Relaxed point defects in PbGe2I6 (R-3m)

Each is one defect in a periodic cell, named by the atoms that it adds and removes. Nearby atoms may have rearranged, and its site needn't be the most stable one. Unless it was free, the lattice is the bulk crystal's, which may come from another functional.

One interstitial Ga atom (GaGe14I42Pb7, charge +3), relaxed in r2SCAN+rVV10:
64
Lattice="2.1568 -11.2071 0 10.784 -3.7357 0 -2.1568 1.2452 20.9935" pbc="T T T"
I 10.775 -13.694 1.993
I 4.318 -9.971 1.981
I 8.616 -9.967 2.029
I 10.783 -6.239 1.991
I 2.271 -6.208 2.175
I 6.387 -6.146 2.176
I 4.312 -2.609 2.198
Ga 4.321 -4.983 3.712
I 4.36 -7.338 5.335
I 2.27 -3.852 5.346
I 6.464 -11.191 5.402
I 10.753 -11.246 5.41
I 8.67 -7.526 5.408
I 6.35 -3.8 5.353
I -0.019 -0.043 5.395
Ge 8.529 -12.433 7.139
Ge 10.779 -8.874 7.156
Ge 1.994 -8.831 7.163
Ge 6.572 -8.717 7.153
Ge 8.771 -5.154 7.178
Ge 2.174 -1.116 7.166
Ge 4.326 -5.022 7.366
I 10.789 -13.704 8.81
I 4.303 -10.033 8.814
I 8.612 -10.001 8.82
I 2.148 -6.295 8.848
I -0.019 -2.515 8.83
I 6.466 -6.292 8.873
I 4.305 -2.497 8.856
I 8.625 -7.471 12.149
I 2.164 -3.729 12.14
I 6.475 -11.204 12.16
I 10.796 -11.211 12.155
I 4.313 -7.48 12.164
I 6.485 -3.732 12.151
I 0 0.007 12.169
Ge 8.629 -12.457 13.876
Ge 2.158 -8.725 13.877
Ge 6.471 -8.717 13.876
Ge 0 -4.98 13.867
Ge 4.308 -4.979 13.872
Ge 8.624 -4.977 13.88
Ge 2.155 -1.25 13.876
I 10.772 -13.712 15.596
I 4.315 -9.98 15.594
I 8.629 -9.958 15.59
I 2.153 -6.223 15.591
I 6.446 -6.238 15.591
I -0.017 -2.509 15.593
I 4.312 -2.489 15.586
I -0.006 -7.448 18.939
I 6.425 -3.756 18.939
I 2.15 -3.74 18.901
I 0.011 -0.026 18.941
I 6.575 -11.159 18.975
I 4.3 -7.6 18.979
I 8.546 -7.4 18.999
Pb 2.148 -6.274 20.839
Pb 4.348 -2.475 20.841
Pb -0.019 -2.464 20.872
Pb 8.615 -2.5 20.945
Pb 8.609 -9.981 20.979
Pb 4.301 -9.949 20.963
Pb 6.488 -6.236 20.983

One interstitial Ga atom (GaGe14I42Pb7, charge +1), relaxed in r2SCAN+rVV10:
64
Lattice="2.1568 -11.2071 0 10.784 -3.7357 0 -2.1568 1.2452 20.9935" pbc="T T T"
I 8.624 -9.943 1.94
I 6.556 -6.27 1.944
I 4.311 -2.391 1.934
I 10.768 -13.693 1.981
I 4.327 -9.948 1.974
I 2.072 -6.278 1.95
I 10.791 -6.237 1.967
Ga 4.316 -4.964 3.652
I 0.013 0.01 5.446
I 6.487 -11.2 5.456
I 10.779 -11.196 5.462
I 4.319 -7.566 5.466
I 8.629 -7.48 5.452
I 2.063 -3.687 5.464
I 6.549 -3.668 5.462
Ge 8.644 -12.411 7.184
Ge 2.114 -8.759 7.198
Ge 6.492 -8.748 7.18
Ge 10.744 -8.724 7.183
Ge 8.684 -5.003 7.18
Ge 2.148 -1.185 7.183
Ge 4.309 -4.984 7.3
I 10.782 -13.708 8.885
I 4.304 -9.984 8.887
I 8.615 -9.962 8.894
I 2.169 -6.224 8.881
I 6.446 -6.213 8.872
I -0.028 -2.484 8.879
I 4.298 -2.529 8.877
I 6.475 -11.203 12.182
I 10.793 -11.203 12.177
I 4.32 -7.468 12.182
I 8.628 -7.462 12.179
I 2.163 -3.728 12.18
I 6.479 -3.729 12.183
I 0.008 0.005 12.187
Ge 8.629 -12.453 13.884
Ge 2.157 -8.716 13.885
Ge 6.469 -8.715 13.885
Ge 0 -4.978 13.881
Ge 4.311 -4.98 13.886
Ge 8.629 -4.978 13.885
Ge 2.156 -1.247 13.886
I 10.781 -13.705 15.588
I 4.306 -9.967 15.588
I 8.625 -9.967 15.588
I 2.147 -6.23 15.586
I 6.461 -6.228 15.585
I -0.004 -2.498 15.587
I 4.308 -2.498 15.586
I 6.442 -11.226 18.885
I 0.013 -7.485 18.928
I 8.649 -7.486 18.883
I 4.306 -7.434 18.891
I 2.151 -3.746 18.904
I 6.483 -3.714 18.921
I -0.029 -0.012 18.931
Pb 8.568 -10.009 20.882
Pb 4.301 -9.894 20.876
Pb 2.147 -6.243 20.892
Pb 6.538 -6.241 20.869
Pb -0.011 -2.481 20.886
Pb 4.334 -2.492 20.881
Pb 0.001 -9.957 20.988

One interstitial Ga atom (GaGe14I42Pb7, charge -1), relaxed in r2SCAN+rVV10:
64
Lattice="2.1568 -11.2071 0 10.784 -3.7357 0 -2.1568 1.2452 20.9935" pbc="T T T"
Pb 4.317 -7.47 0
Pb 10.776 -3.738 0.001
I 10.772 -13.696 2.013
I 4.316 -9.959 2.011
I 8.631 -9.955 2.004
I 2.161 -6.227 2.03
I 6.464 -6.216 2.028
I 10.795 -6.234 2.012
I 4.317 -2.495 2.015
I 6.503 -11.252 5.268
I 10.778 -11.158 5.28
I 8.597 -7.46 5.26
I -0.018 0.015 5.25
I 4.299 -7.505 5.389
I 2.103 -3.705 5.388
I 6.492 -3.708 5.402
Ge 2.218 -8.739 6.939
Ge 2.086 -1.304 6.947
Ge 8.696 -12.431 6.979
Ge 6.431 -8.797 6.959
Ge 10.705 -8.637 6.973
Ge 8.589 -4.896 6.953
Ge 4.296 -4.986 8.022
I 10.754 -13.756 8.729
I 4.263 -9.911 8.71
I 8.593 -9.947 8.748
I 0.037 -2.484 8.724
I 1.848 -6.396 8.824
I 6.761 -6.433 8.811
I 4.277 -2.128 8.833
Ga 4.316 -4.98 10.501
I 4.362 -7.838 12.164
I 6.784 -3.573 12.161
I 1.867 -3.526 12.177
I 0.03 -0.015 12.233
I 6.524 -11.253 12.278
I 10.821 -11.147 12.264
I 8.594 -7.486 12.269
Ge 4.336 -4.98 12.977
Ge 8.566 -12.431 14.046
Ge 2.089 -8.746 14.011
Ge 6.547 -8.667 14.047
Ge 0.044 -5.071 14.041
Ge 8.705 -5.065 14.017
Ge 2.192 -1.163 14.025
I 2.141 -6.265 15.592
I 6.525 -6.261 15.599
I 4.326 -2.45 15.597
I 10.79 -13.751 15.709
I 8.651 -9.989 15.74
I 4.281 -9.917 15.721
I 0.035 -2.5 15.728
I 6.47 -11.213 18.977
I 0.006 -7.482 18.977
I 4.315 -7.472 18.973
I 8.616 -7.475 18.983
I 2.162 -3.749 18.96
I 6.468 -3.738 18.958
I -0.005 -0.006 18.981
Pb 4.314 -9.964 20.987
Pb 8.634 -9.966 20.988
Pb 6.464 -6.213 20.991
Pb 0.007 -2.503 20.989
Pb 4.311 -2.498 20.981

One interstitial Ga atom (GaGe14I42Pb7, atomic moments summing to 0.5 μB), loosely relaxed in r2SCAN+rVV10:
64
Lattice="2.1568 -11.2071 0 10.784 -3.7357 0 -2.1568 1.2452 20.9935" pbc="T T T"
Pb 4.317 -7.47 0.002
Pb 8.624 -7.461 0.005
Pb 10.781 -3.737 0.014
I 10.767 -13.696 2.025
I 8.634 -9.957 2.009
I 4.322 -9.947 2.038
I 2.158 -6.224 2.026
I 6.462 -6.213 2.032
I 10.805 -6.233 2.031
I 4.309 -2.495 2.022
I 6.495 -11.223 5.329
I 10.767 -11.172 5.345
I 8.625 -7.46 5.328
I -0.022 0.017 5.314
I 4.302 -7.377 5.52
I 2.215 -3.769 5.511
I 6.392 -3.765 5.529
Ge 2.131 -8.755 7.043
Ge 6.476 -8.776 7.048
Ge 8.645 -4.959 7.049
Ge 2.118 -1.224 7.037
Ge 8.651 -12.405 7.061
Ge 10.714 -8.679 7.057
Ge 4.287 -4.99 7.55
I 10.768 -13.736 8.783
I 4.271 -9.947 8.761
I 8.602 -9.949 8.803
I 0.019 -2.464 8.77
I 1.888 -6.374 8.866
I 6.736 -6.409 8.854
I 4.266 -2.164 8.864
Ga 4.315 -4.983 10.496
I 4.365 -7.807 12.123
I 1.898 -3.555 12.137
I 6.734 -3.582 12.126
I 6.52 -11.227 12.232
I 10.8 -11.176 12.203
I 8.615 -7.501 12.217
I 0.027 -0.018 12.183
Ge 4.344 -4.979 13.444
Ge 8.655 -12.415 13.949
Ge 2.135 -8.771 13.926
Ge 6.519 -8.743 13.949
Ge -0.016 -5.014 13.937
Ge 8.698 -5.021 13.928
Ge 2.153 -1.189 13.944
I 2.234 -6.205 15.464
I 6.414 -6.194 15.48
I 4.328 -2.584 15.477
I 10.805 -13.738 15.642
I 8.657 -9.981 15.681
I 4.296 -9.95 15.659
I -0.001 -2.505 15.654
I 2.159 -3.747 18.947
I 6.465 -11.225 18.955
I 0.013 -7.48 18.965
I 4.318 -7.467 18.962
I 8.61 -7.469 18.963
I 6.47 -3.738 18.957
I -0.007 -0.008 18.976
Pb 4.312 -9.962 20.99
Pb 8.63 -9.965 20.984
Pb 0.003 -2.501 20.989
Pb 4.309 -2.496 20.986

One interstitial Ga atom (GaGe14I42Pb7, charge +2, atomic moments summing to 0.7 μB), relaxed in r2SCAN+rVV10:
64
Lattice="2.1568 -11.2071 0 10.784 -3.7357 0 -2.1568 1.2452 20.9935" pbc="T T T"
I 10.769 -13.702 1.998
I 4.319 -9.959 1.99
I 8.626 -9.964 2.011
I 10.791 -6.244 1.996
I 2.171 -6.251 2.083
I 6.473 -6.22 2.077
I 4.318 -2.503 2.097
Ga 4.322 -4.985 3.679
I 6.471 -11.203 5.413
I 10.763 -11.234 5.42
I 8.656 -7.514 5.419
I 4.346 -7.428 5.404
I 2.198 -3.808 5.409
I 6.418 -3.757 5.409
I -0.005 -0.029 5.409
Ge 8.561 -12.437 7.155
Ge 2.031 -8.811 7.173
Ge 10.781 -8.837 7.162
Ge 6.546 -8.722 7.157
Ge 8.738 -5.113 7.173
Ge 2.17 -1.146 7.167
Ge 4.321 -5.017 7.33
I 10.788 -13.716 8.832
I 4.302 -10.023 8.833
I 8.616 -9.994 8.845
I -0.022 -2.508 8.842
I 2.138 -6.287 8.871
I 6.479 -6.28 8.88
I 4.301 -2.492 8.872
I 6.477 -11.205 12.172
I 10.789 -11.212 12.171
I 4.316 -7.479 12.17
I 8.632 -7.474 12.171
I 2.16 -3.736 12.158
I 6.481 -3.732 12.167
I -0.001 0.001 12.177
Ge 8.627 -12.459 13.88
Ge 2.156 -8.725 13.88
Ge 6.471 -8.721 13.88
Ge 0 -4.982 13.875
Ge 4.306 -4.984 13.877
Ge 8.623 -4.98 13.882
Ge 2.154 -1.25 13.878
I 10.774 -13.712 15.59
I 4.311 -9.979 15.586
I 8.626 -9.963 15.585
I 2.151 -6.232 15.586
I 6.45 -6.238 15.583
I -0.013 -2.506 15.581
I 4.303 -2.499 15.583
I 6.512 -11.189 18.944
I -0.011 -7.461 18.935
I 6.446 -3.757 18.928
I 2.15 -3.746 18.901
I 0.007 -0.022 18.945
I 4.313 -7.544 18.95
I 8.591 -7.441 18.955
Pb 8.59 -9.994 20.949
Pb 4.304 -9.934 20.947
Pb 2.15 -6.268 20.867
Pb -0.014 -2.475 20.893
Pb 4.343 -2.487 20.866
Pb 6.509 -6.247 20.95
Pb 8.621 -2.5 20.957
